Relaxed surfaces of RePt3 (R-3m)

Miller indices refer to the conventional cell with roughly a = 2.8 Å, c = 55.2 Å. A slab's termination, or an adsorbate's site, needn't be the most stable one. Unless it was free, the lattice is the bulk crystal's, which may come from another functional.

A (0001) slab (6 Pt and 2 Re atoms), relaxed in r2SCAN:
8
Lattice="2.7859 0 0 -1.3929 2.4127 0 0 0 30.1599" pbc="T T F"
Pt 0 0 7.261
Pt 1.393 0.804 9.601
Re 0 1.608 11.718
Pt 1.393 0.804 13.888
Pt 0 0 16.272
Re 0 1.608 18.442
Pt 0 0 20.559
Pt 1.393 0.804 22.898

A (0001) slab with CO added as an adsorbate (1 C, 1 O, 24 Pt and 8 Re atoms), relaxed in r2SCAN with the first 24 atoms held:
34
Lattice="5.5718 0 0 -2.7859 4.8253 0 0 0 30.1599" pbc="T T F"
Pt 0 0 6.011
Pt 2.786 0 6.011
Pt -1.393 2.413 6.011
Pt 1.393 2.413 6.011
Pt 1.393 0.804 8.351
Pt 4.179 0.804 8.351
Pt 0 3.217 8.351
Pt 2.786 3.217 8.351
Re 0 1.608 10.468
Re 2.786 1.608 10.468
Re -1.393 4.021 10.468
Re 1.393 4.021 10.468
Pt 1.393 0.804 12.638
Pt 4.179 0.804 12.638
Pt 0 3.217 12.638
Pt 2.786 3.217 12.638
Pt 0 0 15.022
Pt 2.786 0 15.022
Pt -1.393 2.413 15.022
Pt 1.393 2.413 15.022
Re 0 1.608 17.192
Re 2.786 1.608 17.192
Re -1.393 4.021 17.192
Re 1.393 4.021 17.192
Pt 2.786 0 19.312
Pt 1.4 2.417 19.313
Pt 4.171 2.417 19.313
Pt 2.786 4.817 19.313
Pt 2.786 3.219 21.612
Pt 1.362 0.824 21.72
Pt 4.209 0.823 21.72
Pt 0 3.184 21.72
C 2.786 0.003 22.995
O 2.786 0.002 24.174

A (0001) slab with CO added as an adsorbate (1 C, 1 O, 24 Pt and 8 Re atoms), relaxed in r2SCAN with the first 24 atoms held:
34
Lattice="5.5718 0 0 -2.7859 4.8253 0 0 0 30.1599" pbc="T T F"
Pt 0 0 6.011
Pt 2.786 0 6.011
Pt -1.393 2.413 6.011
Pt 1.393 2.413 6.011
Pt 1.393 0.804 8.351
Pt 4.179 0.804 8.351
Pt 0 3.217 8.351
Pt 2.786 3.217 8.351
Re 0 1.608 10.468
Re 2.786 1.608 10.468
Re -1.393 4.021 10.468
Re 1.393 4.021 10.468
Pt 1.393 0.804 12.638
Pt 4.179 0.804 12.638
Pt 0 3.217 12.638
Pt 2.786 3.217 12.638
Pt 0 0 15.022
Pt 2.786 0 15.022
Pt -1.393 2.413 15.022
Pt 1.393 2.413 15.022
Re 0 1.608 17.192
Re 2.786 1.608 17.192
Re -1.393 4.021 17.192
Re 1.393 4.021 17.192
Pt 2.786 0 19.316
Pt 1.396 2.415 19.312
Pt 4.175 2.415 19.313
Pt 2.786 4.821 19.312
Pt 2.785 3.218 21.624
Pt 1.424 0.787 21.723
Pt 4.146 0.787 21.724
Pt -0.001 3.255 21.723
C -0.002 1.609 23.01
O -0.001 1.61 24.188

A (0001) slab with CO added as an adsorbate (1 C, 1 O, 24 Pt and 8 Re atoms), relaxed in r2SCAN with the first 24 atoms held:
34
Lattice="5.5718 0 0 -2.7859 4.8253 0 0 0 30.1599" pbc="T T F"
Pt 0 0 6.011
Pt 2.786 0 6.011
Pt -1.393 2.413 6.011
Pt 1.393 2.413 6.011
Pt 1.393 0.804 8.351
Pt 4.179 0.804 8.351
Pt 0 3.217 8.351
Pt 2.786 3.217 8.351
Re 0 1.608 10.468
Re 2.786 1.608 10.468
Re -1.393 4.021 10.468
Re 1.393 4.021 10.468
Pt 1.393 0.804 12.638
Pt 4.179 0.804 12.638
Pt 0 3.217 12.638
Pt 2.786 3.217 12.638
Pt 0 0 15.022
Pt 2.786 0 15.022
Pt -1.393 2.413 15.022
Pt 1.393 2.413 15.022
Re 0 1.608 17.192
Re 2.786 1.608 17.192
Re -1.393 4.021 17.192
Re 1.393 4.021 17.192
Pt 0.01 0.006 19.321
Pt 2.775 0.006 19.322
Pt -1.393 2.413 19.306
Pt 1.393 2.399 19.322
Pt 4.181 0.809 21.635
Pt -0.001 3.216 21.635
Pt 2.791 3.216 21.635
Pt 1.395 0.805 21.784
C 1.391 0.793 23.638
O 1.388 0.783 24.779
